Relaxed crystal structures

CaCoIO6 (P312), relaxed in r2SCAN:
{"group": "P312", "cell": {"a": 4.982, "c": 5.082}, "sites": [["Ca", "1a", 0, 0, 0], ["Co", "1d", "1/3", "2/3", 0.5], ["I", "1f", "2/3", "1/3", 0.5], ["O", "6l", 0.3705, 0.0014, 0.7071]]}

CeGaSbO6 (P312), relaxed in r2SCAN:
{"group": "P312", "cell": {"a": 5.147, "c": 4.909}, "sites": [["Ce", "1a", 0, 0, 0], ["Ga", "1d", "1/3", "2/3", 0.5], ["Sb", "1f", "2/3", "1/3", 0.5], ["O", "6l", 0.3574, 0.0003, 0.2777]]}

GaThSbO6 (P312), relaxed in r2SCAN:
{"group": "P312", "cell": {"a": 5.165, "c": 5.049}, "sites": [["Th", "1a", 0, 0, 0], ["Ga", "1d", "1/3", "2/3", 0.5], ["Sb", "1f", "2/3", "1/3", 0.5], ["O", "6l", 0.3626, 0.0007, 0.2819]]}

BaPbTeO6 (P312), relaxed in r2SCAN:
{"group": "P312", "cell": {"a": 5.497, "c": 5.728}, "sites": [["Ba", "1a", 0, 0, 0], ["Pb", "1d", "1/3", "2/3", 0.5], ["Te", "1f", "2/3", "1/3", 0.5], ["O", "6l", 0.3952, 0.0318, 0.6971]]}
